Relaxed point defects in Sc6PtCl10 (P-1)

Each is one defect in a periodic cell, named by the atoms that it adds and removes. Nearby atoms may have rearranged, and its site needn't be the most stable one. Unless it was free, the lattice is the bulk crystal's, which may come from another functional.

Sc in place of one Cl atom (Cl29Pt3Sc19, charge -2, atomic moments summing to 1.3 μB), loosely relaxed in r2SCAN+rVV10:
51
Lattice="-3.3096 -4.9612 -7.6567 -7.5389 -2.9829 7.6566 -8.7409 7.9474 0.0021" pbc="T T T"
Cl -8.716 -2.175 -5.599
Sc -12.999 1.873 -5.608
Cl -5.646 -3.989 -4.85
Cl -11.034 2.596 -4.087
Cl -7.489 0.834 -3.645
Cl -14.013 0.669 -3.547
Cl -10.487 -0.567 -3.246
Cl -4.266 -1.106 -2.631
Sc -12.062 -2.181 -2.189
Cl -7.878 -2.812 -2.086
Cl -9.676 5.195 -2.141
Sc -5.647 1.061 -1.999
Sc -12.014 1.213 -1.945
Sc -1.957 -0.611 -1.36
Sc -14.802 -0.434 -1.268
Cl -13.09 3.506 -1.33
Cl -6.541 3.475 -1.305
Cl -11.098 -4.387 -1.182
Sc -9.041 -0.723 -0.962
Sc -5.833 -2.278 -0.802
Sc -7.641 5.812 -0.76
Cl -16.238 1.768 -0.664
Cl -3.306 1.625 -0.622
Cl -9.773 1.899 -0.599
Pt -12.332 -0.673 -0.13
Pt -19.532 0.041 0.039
Pt -6.656 -0.041 0.022
Sc -13.907 1.944 0.587
Cl -3.227 -1.676 0.713
Cl -16.234 -1.626 0.688
Sc -10.812 -2.517 0.849
Sc -7.501 2.212 0.768
Sc -11.951 -5.814 0.851
Cl -8.615 4.564 1.317
Cl -6.412 -3.529 1.375
Sc -4.629 0.5 1.429
Sc -17.505 0.681 1.428
Sc -10.861 0.599 1.559
Cl -12.99 -3.654 1.792
Sc -13.878 -1.119 1.915
Cl -9.786 -4.856 1.956
Sc -7.722 -1.24 1.98
Cl -11.986 2.813 1.99
Cl -15.171 1.076 2.682
Cl -8.66 1.275 2.99
Cl -11.92 -0.675 3.635
Cl -5.556 -0.656 3.563
Cl -8.617 -2.239 4.247
Cl -13.903 4.022 4.98
Cl -11.122 2.203 5.32
Sc -6.464 -1.82 5.681

Sc in place of one Cl atom (Cl29Pt3Sc19, charge -4), loosely relaxed in r2SCAN+rVV10:
51
Lattice="-3.3096 -4.9612 -7.6567 -7.5389 -2.9829 7.6566 -8.7409 7.9474 0.0021" pbc="T T T"
Pt -3.299 -4.913 -7.597
Cl -8.797 -2.014 -5.551
Sc -12.789 1.843 -5.434
Cl -5.602 -3.891 -4.85
Sc -9.896 0.384 -4.812
Cl -7.647 0.759 -3.552
Cl -14.171 0.682 -3.549
Cl -10.857 -1.225 -2.859
Cl -4.255 -1 -2.753
Cl -7.694 -2.735 -2.171
Sc -11.945 1.117 -2.175
Sc -5.609 1.165 -2.05
Cl -9.779 5.104 -1.991
Sc -8.662 -0.415 -1.548
Sc -15.09 -0.597 -1.41
Cl -13.123 3.526 -1.414
Cl -6.612 3.499 -1.351
Cl -10.891 -4.484 -1.259
Sc -1.953 -0.614 -1.326
Sc -12.102 -2.189 -0.755
Sc -5.64 -2.147 -0.831
Cl -16.266 1.719 -0.692
Cl -3.253 1.685 -0.633
Cl -9.826 1.792 -0.626
Sc -7.678 5.779 -0.6
Pt -13.033 0.04 -0.052
Pt -6.557 0.013 0.023
Cl -16.23 -1.846 0.591
Cl -9.829 -1.668 0.694
Cl -3.346 -1.657 0.657
Sc -14.015 2.227 0.675
Sc -7.585 2.211 0.725
Sc -11.72 -5.743 0.928
Cl -6.502 -3.441 1.287
Cl -13.006 -3.45 1.387
Sc -11.098 0.615 1.43
Sc -4.551 0.609 1.406
Cl -8.714 4.415 1.452
Sc -17.492 0.4 1.585
Sc -14.194 -1.099 2.012
Sc -7.586 -1.13 1.985
Cl -11.992 2.885 2.068
Cl -9.682 -5.156 2.244
Cl -15.247 1.197 2.738
Cl -8.814 1.051 2.768
Cl -12.012 -0.624 3.526
Cl -5.523 -0.64 3.53
Cl -8.558 -2.301 4.188
Cl -14.026 3.918 4.887
Cl -10.821 2.106 5.53
Sc -6.471 -1.862 5.74

Sc in place of one Cl atom (Cl29Pt3Sc19, charge +1, atomic moments summing to 0.7 μB), loosely relaxed in r2SCAN+rVV10:
51
Lattice="-3.3096 -4.9612 -7.6567 -7.5389 -2.9829 7.6566 -8.7409 7.9474 0.0021" pbc="T T T"
Sc -13.059 1.836 -5.662
Cl -8.729 -2.137 -5.564
Cl -5.575 -3.924 -4.945
Cl -11.017 2.362 -4.151
Cl -14.06 0.678 -3.495
Cl -7.596 0.711 -3.531
Cl -4.25 -0.962 -2.885
Cl -10.783 -1.054 -2.786
Cl -9.79 5.139 -2.176
Cl -7.648 -2.845 -2.109
Sc -11.988 1.134 -1.995
Sc -5.589 1.145 -1.98
Cl -10.961 -4.554 -1.426
Sc -14.969 -0.62 -1.417
Sc -8.584 -0.631 -1.397
Sc -1.996 -0.639 -1.423
Cl -13.078 3.458 -1.316
Cl -6.558 3.473 -1.327
Sc -5.638 -2.255 -0.765
Sc -11.995 -2.226 -0.795
Sc -7.764 5.738 -0.807
Cl -3.29 1.639 -0.68
Cl -16.265 1.658 -0.65
Cl -9.744 1.747 -0.73
Pt -12.966 -0.02 0.041
Pt -6.561 -0.018 -0.004
Cl -3.289 -1.691 0.646
Sc -11.923 -5.781 0.661
Cl -16.322 -1.652 0.677
Sc -13.887 2.226 0.827
Sc -7.473 2.227 0.798
Cl -6.477 -3.475 1.345
Cl -8.672 4.514 1.303
Cl -13.081 -3.505 1.408
Sc -17.584 0.583 1.407
Sc -10.876 0.609 1.38
Sc -4.577 0.562 1.455
Cl -9.823 -4.967 1.979
Sc -14.102 -1.074 2.026
Sc -7.643 -1.101 1.984
Sc -10.774 -2.582 2.249
Cl -11.889 2.818 2.163
Cl -15.32 1.104 2.727
Cl -8.738 1.152 2.792
Cl -5.521 -0.708 3.521
Cl -11.958 -0.659 3.581
Cl -8.738 -2.334 4.064
Cl -13.97 3.924 4.926
Cl -10.824 2.081 5.643
Sc -6.454 -1.834 5.657
Pt -7.533 -2.981 7.633

Sc in place of one Cl atom (Cl29Pt3Sc19, charge +3, atomic moments summing to 0.6 μB), loosely relaxed in r2SCAN+rVV10:
51
Lattice="-3.3096 -4.9612 -7.6567 -7.5389 -2.9829 7.6566 -8.7409 7.9474 0.0021" pbc="T T T"
Pt -3.326 -4.912 -7.616
Cl -8.813 -2.113 -5.565
Sc -13.112 1.87 -5.598
Cl -5.604 -3.876 -4.919
Cl -11.023 2.349 -4.142
Cl -7.626 0.717 -3.564
Cl -14.143 0.709 -3.515
Cl -10.826 -1.027 -2.762
Cl -4.233 -0.982 -2.792
Cl -9.829 5.178 -2.242
Cl -7.638 -2.838 -2.13
Sc -5.589 1.193 -2.054
Sc -12.046 1.158 -2.027
Sc -15.045 -0.647 -1.498
Sc -8.543 -0.597 -1.504
Cl -13.099 3.505 -1.375
Cl -10.912 -4.482 -1.306
Sc -2.066 -0.535 -1.332
Cl -6.659 3.496 -1.34
Sc -5.571 -2.146 -0.929
Sc -12.107 -2.206 -0.826
Cl -16.305 1.636 -0.682
Cl -9.816 1.682 -0.679
Cl -3.33 1.709 -0.678
Sc -7.783 5.755 -0.646
Pt -13.08 -0.002 -0.031
Pt -6.546 0.023 -0.031
Cl -16.322 -1.72 0.637
Cl -9.831 -1.645 0.64
Sc -12.018 -5.753 0.684
Cl -3.319 -1.663 0.659
Sc -13.989 2.242 0.665
Sc -7.534 2.236 0.775
Cl -12.928 -3.453 1.349
Cl -6.628 -3.5 1.303
Cl -8.798 4.502 1.317
Sc -17.537 0.484 1.434
Sc -11.098 0.649 1.446
Sc -4.591 0.623 1.486
Sc -14.02 -1.224 1.971
Sc -7.627 -1.029 1.968
Cl -12.064 2.856 2.113
Cl -8.836 1.094 2.746
Cl -15.261 1.046 2.753
Sc -16.37 3.266 3.323
Cl -12.014 -0.672 3.499
Cl -5.555 -0.739 3.493
Cl -8.64 -2.412 4.061
Cl -14.192 3.86 4.812
Cl -10.832 2.102 5.529
Sc -6.499 -1.732 5.735

Sc in place of one Cl atom (Cl29Pt3Sc19, charge -1, atomic moments summing to 2 μB), loosely relaxed in r2SCAN+rVV10:
51
Lattice="-3.3096 -4.9612 -7.6567 -7.5389 -2.9829 7.6566 -8.7409 7.9474 0.0021" pbc="T T T"
Sc -13.033 1.861 -5.654
Cl -8.724 -2.147 -5.581
Cl -5.613 -3.971 -4.869
Cl -11.02 2.558 -4.14
Cl -7.496 0.823 -3.612
Cl -14.019 0.724 -3.505
Cl -10.534 -0.647 -3.118
Cl -4.269 -1.119 -2.654
Cl -9.711 5.175 -2.15
Cl -7.771 -2.828 -2.096
Sc -5.61 1.073 -1.997
Sc -11.907 1.262 -2.012
Sc -12.043 -2.132 -1.74
Sc -14.944 -0.584 -1.419
Sc -1.971 -0.614 -1.391
Cl -13.092 3.47 -1.313
Cl -6.542 3.472 -1.318
Cl -10.933 -4.431 -1.194
Sc -8.915 -0.773 -0.98
Sc -5.767 -2.248 -0.771
Sc -7.684 5.788 -0.776
Cl -3.295 1.631 -0.651
Cl -16.202 1.68 -0.663
Cl -9.737 1.857 -0.662
Pt -12.798 -0.141 -0.105
Pt -19.542 0.036 0.017
Pt -6.602 -0.02 0.028
Cl -3.246 -1.675 0.69
Cl -16.272 -1.588 0.671
Sc -11.946 -5.798 0.806
Sc -13.836 2.107 0.771
Sc -7.49 2.211 0.787
Sc -10.811 -2.47 0.871
Cl -8.618 4.559 1.325
Cl -6.374 -3.561 1.367
Sc -17.56 0.722 1.425
Sc -4.608 0.534 1.46
Sc -10.841 0.609 1.459
Cl -13.086 -3.643 1.608
Sc -13.891 -1.212 1.948
Cl -9.824 -4.867 1.987
Sc -7.769 -1.146 1.985
Cl -11.894 2.855 2.101
Cl -15.186 1.026 2.669
Cl -8.709 1.251 2.945
Cl -11.779 -0.909 3.442
Cl -5.545 -0.675 3.553
Cl -8.604 -2.267 4.218
Cl -13.954 3.983 4.927
Cl -11.08 2.072 5.457
Sc -6.499 -1.815 5.653

Sc in place of one Cl atom (Cl29Pt3Sc19, charge -3, atomic moments summing to 0.6 μB), loosely relaxed in r2SCAN+rVV10:
51
Lattice="-3.3096 -4.9612 -7.6567 -7.5389 -2.9829 7.6566 -8.7409 7.9474 0.0021" pbc="T T T"
Cl -8.724 -2.182 -5.612
Sc -12.95 1.878 -5.599
Cl -5.627 -3.999 -4.848
Cl -10.988 2.581 -4.099
Cl -7.503 0.865 -3.648
Cl -14.003 0.672 -3.533
Cl -10.497 -0.587 -3.241
Cl -4.251 -1.117 -2.626
Sc -12.114 -2.205 -2.196
Cl -7.863 -2.785 -2.129
Cl -9.692 5.202 -2.126
Sc -5.648 1.054 -2.027
Sc -12.011 1.225 -1.938
Sc -1.942 -0.598 -1.347
Cl -13.126 3.483 -1.3
Cl -6.568 3.459 -1.329
Cl -11.059 -4.391 -1.188
Sc -14.869 -0.436 -1.202
Sc -9.054 -0.711 -0.949
Sc -5.835 -2.284 -0.8
Sc -7.627 5.814 -0.76
Cl -16.25 1.848 -0.733
Cl -3.284 1.63 -0.612
Cl -9.776 1.92 -0.616
Pt -12.32 -0.68 -0.193
Pt -19.513 0.046 0.042
Pt -6.643 -0.045 0.009
Cl -16.265 -1.787 0.694
Cl -3.218 -1.667 0.72
Sc -13.957 1.884 0.654
Sc -7.515 2.199 0.748
Sc -11.898 -5.812 0.877
Sc -10.827 -2.484 0.876
Cl -8.646 4.541 1.304
Cl -6.411 -3.509 1.386
Sc -4.625 0.5 1.42
Sc -17.312 0.604 1.352
Sc -10.932 0.633 1.551
Cl -13.006 -3.653 1.78
Sc -13.95 -1 1.872
Cl -9.75 -4.871 1.956
Sc -7.744 -1.22 1.965
Cl -11.997 2.863 1.997
Cl -15.201 1.157 2.828
Cl -8.684 1.278 2.978
Cl -5.553 -0.657 3.547
Cl -11.892 -0.73 3.618
Cl -8.599 -2.228 4.254
Cl -13.891 4.019 4.969
Cl -11.159 2.163 5.361
Sc -6.428 -1.823 5.692

Pt in place of one Sc atom (Cl30Pt4Sc17, charge +1), loosely relaxed in r2SCAN+rVV10:
51
Lattice="-3.3096 -4.9612 -7.6567 -7.5389 -2.9829 7.6566 -8.7409 7.9474 0.0021" pbc="T T T"
Sc -12.98 1.906 -5.465
Cl -8.99 -2.253 -5.333
Cl -5.564 -3.874 -4.881
Cl -11.146 2.33 -3.905
Cl -14.184 0.627 -3.529
Cl -7.688 0.696 -3.515
Cl -10.877 -1.018 -2.648
Cl -4.016 -0.888 -2.574
Cl -7.392 -2.517 -2.372
Sc -12.217 1.147 -1.95
Sc -5.586 1.2 -2.02
Sc -9.313 -6.697 -1.861
Cl -9.566 5.363 -1.769
Sc -15.177 -1.132 -1.723
Cl -7.003 3.32 -1.458
Sc -8.562 -0.565 -1.441
Cl -10.92 -4.498 -1.276
Sc -1.663 -0.405 -1.2
Cl -13.14 3.449 -1.222
Sc -5.488 -2.133 -0.814
Cl -7.733 -5.141 -0.73
Sc -12.126 -2.246 -0.745
Cl -9.988 1.636 -0.572
Cl -3.17 1.73 -0.572
Sc -7.344 5.868 -0.495
Pt -13.406 -0.048 -0.079
Pt -6.547 0.041 0.018
Pt -16.41 0.229 0.066
Cl -15.871 -2.909 0.209
Pt -19.173 0.199 0.321
Cl -9.892 -1.652 0.665
Cl -3.104 -1.531 0.725
Sc -14.41 2.238 0.81
Sc -7.61 2.223 0.801
Sc -11.864 -5.582 0.854
Cl -12.909 -3.373 1.44
Sc -11.369 0.567 1.447
Cl -6.26 -3.242 1.453
Sc -4.558 0.679 1.483
Cl -8.532 4.647 1.471
Sc -14.713 -1.171 1.796
Sc -7.565 -1.115 2.023
Cl -9.883 -5.532 2.082
Cl -12.212 2.764 2.11
Cl -8.961 0.986 2.638
Cl -15.471 1.053 2.78
Cl -12.352 -0.69 3.394
Cl -5.458 -0.633 3.509
Cl -8.293 -2.227 4.404
Cl -14.186 3.806 4.783
Cl -10.514 1.855 5.304

Pt in place of one Sc atom (Cl30Pt4Sc17, charge -1, atomic moments summing to 1.4 μB), relaxed in r2SCAN+rVV10:
51
Lattice="-3.3096 -4.9612 -7.6567 -7.5389 -2.9829 7.6566 -8.7409 7.9474 0.0021" pbc="T T T"
Sc -12.913 1.944 -5.508
Cl -8.977 -2.276 -5.333
Cl -5.505 -3.855 -4.889
Cl -11.118 2.36 -3.876
Cl -14.173 0.622 -3.589
Cl -7.677 0.682 -3.508
Cl -10.877 -1.019 -2.637
Cl -4.109 -0.942 -2.567
Cl -7.476 -2.492 -2.357
Sc -12.254 1.141 -1.956
Sc -5.557 1.189 -1.986
Sc -9.401 -6.721 -1.855
Cl -9.61 5.335 -1.825
Sc -15.149 -1.079 -1.694
Cl -7.029 3.303 -1.483
Sc -8.587 -0.513 -1.408
Cl -10.813 -4.481 -1.201
Sc -1.738 -0.427 -1.237
Cl -13.052 3.503 -1.174
Cl -7.502 -5.306 -1.108
Sc -5.566 -2.158 -0.793
Sc -12.16 -2.233 -0.697
Cl -10.006 1.645 -0.559
Cl -3.2 1.707 -0.582
Sc -7.373 5.825 -0.565
Pt -13.407 -0.076 -0.054
Pt -6.559 0.034 0.027
Cl -15.9 -2.922 0.183
Pt -19.249 0.119 0.208
Pt -16.441 0.174 0.16
Cl -9.918 -1.611 0.679
Cl -3.119 -1.542 0.74
Sc -14.447 2.159 0.76
Sc -7.599 2.212 0.794
Sc -11.509 -5.59 1.022
Cl -12.928 -3.482 1.408
Cl -6.427 -3.331 1.386
Sc -11.437 0.552 1.46
Sc -4.548 0.65 1.454
Cl -8.53 4.611 1.456
Sc -14.773 -1.175 1.815
Sc -7.588 -1.126 2.017
Cl -12.262 2.761 2.115
Cl -9.719 -4.871 2.318
Cl -8.962 0.998 2.635
Cl -15.439 1.078 2.842
Cl -12.253 -0.726 3.473
Cl -5.49 -0.691 3.463
Cl -8.364 -2.172 4.391
Cl -14.156 3.826 4.762
Cl -10.509 1.874 5.306

Pt in place of one Sc atom (Cl30Pt4Sc17, charge -3), relaxed in r2SCAN+rVV10:
51
Lattice="-3.3096 -4.9612 -7.6567 -7.5389 -2.9829 7.6566 -8.7409 7.9474 0.0021" pbc="T T T"
Sc -12.797 1.976 -5.526
Cl -8.936 -2.295 -5.348
Cl -5.525 -3.859 -4.905
Cl -11.017 2.344 -3.831
Cl -13.996 0.526 -3.669
Cl -7.64 0.58 -3.524
Cl -10.885 -1.029 -2.629
Cl -4.176 -1.015 -2.61
Cl -7.581 -2.644 -2.195
Sc -5.543 1.138 -1.996
Sc -9.547 -6.663 -1.866
Sc -12.211 1.156 -1.924
Cl -9.664 5.266 -1.89
Cl -7.228 -5.727 -1.618
Sc -15.21 -0.705 -1.589
Cl -6.963 3.259 -1.476
Sc -8.605 -0.542 -1.391
Cl -10.761 -4.376 -1.212
Sc -1.736 -0.449 -1.243
Cl -13.034 3.526 -1.176
Sc -5.558 -2.179 -0.778
Sc -12.251 -2.221 -0.699
Cl -3.275 1.685 -0.643
Sc -7.484 5.819 -0.629
Cl -9.966 1.651 -0.539
Pt -13.34 -0.042 0.018
Pt -6.574 0 0.015
Pt -19.281 0.11 0.154
Cl -16.005 -2.799 0.25
Pt -16.528 0.203 0.434
Cl -9.949 -1.584 0.698
Cl -3.156 -1.568 0.734
Sc -14.549 2.102 0.757
Sc -7.572 2.197 0.78
Sc -11.363 -5.609 1.058
Cl -6.584 -3.406 1.284
Cl -12.961 -3.559 1.35
Sc -4.546 0.609 1.416
Cl -8.563 4.53 1.419
Sc -11.427 0.601 1.524
Sc -14.785 -1.09 1.887
Sc -7.647 -1.14 1.992
Cl -12.261 2.828 2.074
Cl -9.637 -4.743 2.386
Cl -8.93 1.03 2.681
Cl -15.191 1.151 3.058
Cl -5.586 -0.699 3.385
Cl -12.094 -0.766 3.545
Cl -8.462 -2.112 4.349
Cl -14.097 3.929 4.779
Cl -10.68 2.092 5.311

Pt in place of one Sc atom (Cl30Pt4Sc17, charge -2, atomic moments summing to 0.7 μB), loosely relaxed in r2SCAN+rVV10:
51
Lattice="-3.3096 -4.9612 -7.6567 -7.5389 -2.9829 7.6566 -8.7409 7.9474 0.0021" pbc="T T T"
Sc -12.884 1.944 -5.56
Cl -8.959 -2.283 -5.363
Cl -5.49 -3.839 -4.928
Cl -11.103 2.348 -3.886
Cl -14.166 0.614 -3.61
Cl -7.683 0.672 -3.513
Cl -10.886 -1.014 -2.642
Cl -4.151 -0.99 -2.583
Cl -7.52 -2.47 -2.38
Sc -12.27 1.146 -1.971
Sc -5.551 1.148 -1.988
Cl -9.65 5.294 -1.868
Sc -9.395 -6.718 -1.78
Sc -15.176 -1.033 -1.653
Cl -7.019 3.267 -1.487
Sc -8.609 -0.502 -1.398
Cl -7.424 -5.286 -1.197
Cl -10.773 -4.417 -1.182
Sc -1.729 -0.439 -1.225
Cl -13.023 3.52 -1.171
Sc -5.605 -2.185 -0.805
Sc -12.171 -2.224 -0.692
Cl -10.004 1.654 -0.558
Cl -3.259 1.683 -0.632
Sc -7.454 5.765 -0.583
Pt -13.398 -0.068 -0.054
Pt -6.573 0.009 0.027
Cl -15.937 -2.884 0.184
Pt -19.255 0.099 0.191
Pt -16.439 0.19 0.229
Cl -9.93 -1.589 0.692
Cl -3.125 -1.555 0.738
Sc -14.492 2.145 0.743
Sc -7.596 2.191 0.791
Sc -11.373 -5.557 1.056
Cl -12.952 -3.508 1.389
Cl -6.444 -3.342 1.389
Sc -4.546 0.623 1.434
Sc -11.453 0.57 1.46
Cl -8.562 4.543 1.455
Sc -14.736 -1.171 1.832
Sc -7.587 -1.131 2.035
Cl -12.273 2.776 2.11
Cl -9.636 -4.751 2.379
Cl -8.958 1.001 2.649
Cl -15.376 1.071 2.897
Cl -12.225 -0.744 3.484
Cl -5.497 -0.676 3.466
Cl -8.351 -2.137 4.417
Cl -14.156 3.82 4.786
Cl -10.535 1.908 5.312

Pt in place of one Sc atom (Cl30Pt4Sc17, charge -4, atomic moments summing to 0.8 μB), loosely relaxed in r2SCAN+rVV10:
51
Lattice="-3.3096 -4.9612 -7.6567 -7.5389 -2.9829 7.6566 -8.7409 7.9474 0.0021" pbc="T T T"
Sc -12.873 1.945 -5.519
Cl -8.91 -2.289 -5.388
Cl -5.571 -3.878 -4.885
Cl -11.02 2.324 -3.891
Cl -14 0.521 -3.632
Cl -7.604 0.624 -3.553
Cl -10.841 -1.033 -2.656
Cl -4.213 -1.041 -2.663
Cl -7.578 -2.665 -2.199
Sc -5.527 1.146 -2.017
Sc -12.18 1.155 -1.924
Cl -9.675 5.217 -1.916
Sc -9.574 -6.711 -1.843
Cl -7.204 -5.77 -1.595
Cl -6.899 3.289 -1.452
Sc -15.26 -0.562 -1.372
Sc -8.582 -0.537 -1.42
Sc -1.833 -0.505 -1.322
Cl -10.731 -4.405 -1.217
Cl -13.025 3.526 -1.216
Sc -5.549 -2.194 -0.771
Sc -12.216 -2.224 -0.708
Cl -3.304 1.674 -0.659
Cl -9.897 1.664 -0.554
Sc -7.515 5.853 -0.621
Pt -6.564 -0.004 -0.006
Pt -13.19 -0.05 0.05
Pt -19.482 0.084 0.112
Cl -16.008 -2.718 0.274
Pt -16.831 0.279 0.543
Cl -9.878 -1.607 0.685
Cl -3.215 -1.614 0.71
Sc -14.566 2.021 0.732
Sc -7.569 2.185 0.761
Sc -11.416 -5.623 1.048
Cl -12.957 -3.587 1.327
Cl -6.574 -3.436 1.275
Sc -4.548 0.59 1.402
Cl -8.571 4.518 1.411
Sc -11.344 0.627 1.57
Sc -14.879 -0.948 1.821
Sc -7.629 -1.156 1.972
Cl -12.215 2.856 2.067
Cl -9.631 -4.845 2.37
Cl -8.859 1.034 2.713
Cl -15.114 1.211 3.102
Cl -5.571 -0.709 3.393
Cl -11.938 -0.734 3.628
Cl -8.462 -2.154 4.299
Cl -14.058 3.937 4.826
Cl -10.709 2.205 5.342

Pt in place of one Cl atom (Cl29Pt4Sc18, charge +1), loosely relaxed in r2SCAN+rVV10:
51
Lattice="-3.3096 -4.9612 -7.6567 -7.5389 -2.9829 7.6566 -8.7409 7.9474 0.0021" pbc="T T T"
Sc -13.068 1.898 -5.691
Cl -8.783 -2.127 -5.534
Cl -5.584 -3.907 -4.909
Cl -11.008 2.277 -4.174
Cl -14.063 0.723 -3.509
Cl -7.56 0.697 -3.494
Cl -4.28 -1.063 -2.756
Cl -10.796 -1.048 -2.758
Cl -7.606 -2.851 -2.12
Cl -9.775 5.113 -2.096
Sc -5.487 1.141 -1.983
Sc -12.013 1.156 -2.007
Sc -15.055 -0.613 -1.463
Sc -8.528 -0.628 -1.476
Sc -2.014 -0.625 -1.464
Cl -10.943 -4.516 -1.319
Cl -6.575 3.43 -1.324
Cl -13.096 3.45 -1.321
Sc -12.102 -2.229 -0.823
Sc -5.572 -2.233 -0.811
Sc -7.72 5.716 -0.778
Cl -3.285 1.64 -0.691
Cl -9.77 1.669 -0.661
Cl -16.282 1.675 -0.65
Pt -10.839 -7.928 0.008
Pt -13.048 0.006 -0.012
Pt -6.54 -0.012 0.004
Cl -16.308 -1.677 0.634
Cl -9.824 -1.67 0.654
Cl -3.264 -1.66 0.654
Sc -14.003 2.233 0.797
Sc -7.506 2.22 0.802
Sc -11.644 -5.569 0.998
Cl -13.078 -3.426 1.291
Cl -6.435 -3.431 1.33
Cl -8.664 4.541 1.322
Sc -11.065 0.617 1.464
Sc -4.531 0.632 1.452
Sc -17.589 0.863 1.606
Sc -7.576 -1.165 1.99
Sc -14.117 -1.144 1.967
Cl -11.969 2.849 2.116
Pt -9.705 -4.943 2.325
Cl -8.795 1.038 2.749
Cl -15.252 1.058 2.777
Cl -12.039 -0.715 3.478
Cl -5.535 -0.694 3.503
Cl -8.543 -2.326 4.196
Cl -14.03 3.94 4.929
Cl -10.824 2.138 5.503
Sc -6.487 -1.814 5.745

Pt in place of one Cl atom (Cl29Pt4Sc18, charge -3), loosely relaxed in r2SCAN+rVV10:
51
Lattice="-3.3096 -4.9612 -7.6567 -7.5389 -2.9829 7.6566 -8.7409 7.9474 0.0021" pbc="T T T"
Cl -8.749 -2.136 -5.585
Sc -13.049 1.849 -5.647
Cl -5.56 -3.899 -4.943
Cl -10.998 2.372 -4.132
Cl -7.597 0.628 -3.576
Cl -14.114 0.719 -3.514
Cl -10.8 -0.987 -2.878
Cl -4.266 -1.115 -2.735
Cl -7.608 -2.885 -2.165
Cl -9.792 5.087 -2.109
Sc -12.001 1.135 -2.004
Sc -5.599 1.067 -2.039
Cl -10.994 -4.602 -1.502
Sc -14.994 -0.628 -1.431
Sc -1.973 -0.619 -1.446
Cl -6.581 3.446 -1.359
Cl -13.081 3.454 -1.309
Sc -8.717 -0.757 -1.221
Sc -5.645 -2.25 -0.779
Sc -12.021 -2.242 -0.847
Sc -7.74 5.735 -0.771
Cl -3.264 1.62 -0.689
Cl -16.259 1.663 -0.657
Cl -9.763 1.738 -0.704
Pt -13.015 -0.023 -0.007
Pt -6.522 -0.027 0
Pt -8.732 7.925 0.006
Sc -11.785 -5.715 0.703
Pt -9.892 -1.797 0.739
Cl -16.314 -1.685 0.669
Cl -3.258 -1.692 0.674
Sc -13.883 2.176 0.839
Sc -7.503 2.174 0.763
Cl -13.093 -3.538 1.262
Cl -8.66 4.5 1.34
Cl -6.377 -3.507 1.38
Sc -10.891 0.438 1.433
Sc -17.575 0.618 1.412
Sc -4.564 0.561 1.437
Sc -13.996 -1.188 2.002
Sc -7.662 -1.142 1.992
Cl -9.754 -5.074 2.052
Cl -11.868 2.794 2.133
Cl -15.295 1.02 2.748
Cl -8.735 1.186 2.812
Cl -5.459 -0.714 3.545
Cl -12.011 -0.713 3.58
Cl -8.561 -2.434 4.123
Cl -13.971 3.871 4.902
Cl -10.859 2.089 5.495
Sc -6.505 -1.873 5.629

Pt in place of one Cl atom (Cl29Pt4Sc18, charge -2, atomic moments summing to 0.7 μB), relaxed in r2SCAN+rVV10:
51
Lattice="-3.3096 -4.9612 -7.6567 -7.5389 -2.9829 7.6566 -8.7409 7.9474 0.0021" pbc="T T T"
Sc -13.052 1.844 -5.666
Cl -8.75 -2.144 -5.58
Cl -5.556 -3.912 -4.947
Cl -11.007 2.359 -4.14
Cl -7.578 0.641 -3.57
Cl -14.093 0.717 -3.517
Cl -10.798 -0.989 -2.866
Cl -4.266 -1.103 -2.733
Cl -7.604 -2.877 -2.157
Cl -9.778 5.099 -2.113
Sc -11.999 1.141 -1.992
Sc -5.594 1.075 -2.034
Cl -10.973 -4.587 -1.461
Sc -14.995 -0.625 -1.442
Sc -1.979 -0.626 -1.44
Cl -6.58 3.442 -1.341
Cl -13.074 3.454 -1.305
Sc -8.699 -0.763 -1.221
Sc -12.026 -2.231 -0.857
Sc -5.634 -2.248 -0.778
Sc -7.739 5.731 -0.766
Cl -3.265 1.617 -0.693
Cl -16.279 1.657 -0.658
Cl -9.759 1.726 -0.7
Pt -13.023 -0.021 -0.014
Pt -6.529 -0.026 -0.001
Sc -11.813 -5.733 0.713
Pt -9.889 -1.81 0.745
Cl -16.317 -1.672 0.664
Cl -3.257 -1.691 0.672
Sc -13.893 2.181 0.834
Sc -7.498 2.174 0.771
Cl -13.088 -3.533 1.247
Cl -8.662 4.498 1.332
Cl -6.391 -3.508 1.367
Sc -10.905 0.44 1.422
Sc -17.583 0.621 1.422
Sc -4.563 0.561 1.438
Cl -9.77 -5.076 2.04
Sc -13.996 -1.192 1.997
Sc -7.655 -1.16 1.989
Cl -11.876 2.777 2.131
Cl -15.291 1.014 2.733
Cl -8.735 1.155 2.805
Cl -5.457 -0.716 3.537
Cl -12.012 -0.709 3.57
Cl -8.559 -2.401 4.147
Cl -13.986 3.883 4.914
Cl -10.858 2.095 5.505
Sc -6.5 -1.864 5.626
Pt -16.26 4.954 7.648
